Relaxed surfaces of SnGeO3 (P-31c)

Miller indices refer to the conventional cell with roughly a = 4.9 Å, c = 13.6 Å. A slab's termination, or an adsorbate's site, needn't be the most stable one. Unless it was free, the lattice is the bulk crystal's, which may come from another functional.

A (0001) slab (4 Ge, 12 O and 4 Sn atoms), relaxed in r2SCAN+rVV10:
20
Lattice="4.9035 0 0 -2.4517 4.2465 0 0 0 25.4876" pbc="T T F"
Sn 2.452 1.416 7.039
O 0.67 1.416 8.207
O -1.56 2.958 8.207
O 0.89 4.119 8.207
Ge 0 0 9.25
Ge 0 2.831 9.252
O -0.671 1.414 10.295
O 1.563 2.958 10.295
O -0.892 4.121 10.295
Sn 2.452 1.416 11.462
Sn 0 2.831 14.026
O 3.343 0.126 15.193
O 0.889 1.288 15.193
O 3.123 2.833 15.193
Ge 0 0 16.237
Ge 2.452 1.416 16.235
O 1.561 0.128 17.281
O 4.012 1.288 17.281
O 1.782 2.83 17.281
Sn 0 2.831 18.448

A (0001) slab (8 Ge, 24 O and 8 Sn atoms), relaxed in r2SCAN+rVV10 with the first 20 atoms held:
40
Lattice="4.9035 0 0 -2.4517 4.2465 0 0 0 39.1252" pbc="T T F"
Sn 0 2.831 13.959
O 3.343 0.126 15.117
O 0.889 1.288 15.117
O 3.123 2.832 15.117
Ge 0 0 16.153
Ge 2.452 1.416 16.153
O 1.56 0.126 17.19
O 4.014 1.288 17.19
O 1.781 2.832 17.19
Sn 0 2.831 18.348
Sn 2.452 1.416 20.778
O 0.671 1.414 21.935
O -1.562 2.958 21.935
O 0.892 4.12 21.935
Ge 0 0 22.972
Ge 0 2.831 22.972
O -0.671 1.414 24.009
O 1.562 2.958 24.009
O -0.892 4.12 24.009
Sn 2.452 1.416 25.166
Sn 2.452 1.416 6.973
O 0.671 1.416 8.141
O -1.561 2.957 8.141
O 0.89 4.119 8.141
Ge 0 0 9.184
Ge 0 2.831 9.186
O -0.671 1.414 10.228
O 1.563 2.958 10.228
O -0.892 4.121 10.228
Sn 2.452 1.416 11.395
Sn 0 2.831 27.73
O 3.343 0.126 28.897
O 0.889 1.288 28.897
O 3.123 2.833 28.897
Ge 0 0 29.941
Ge 2.452 1.416 29.939
O 1.562 0.127 30.984
O 4.012 1.289 30.984
O 1.781 2.83 30.984
Sn 0 2.831 32.153
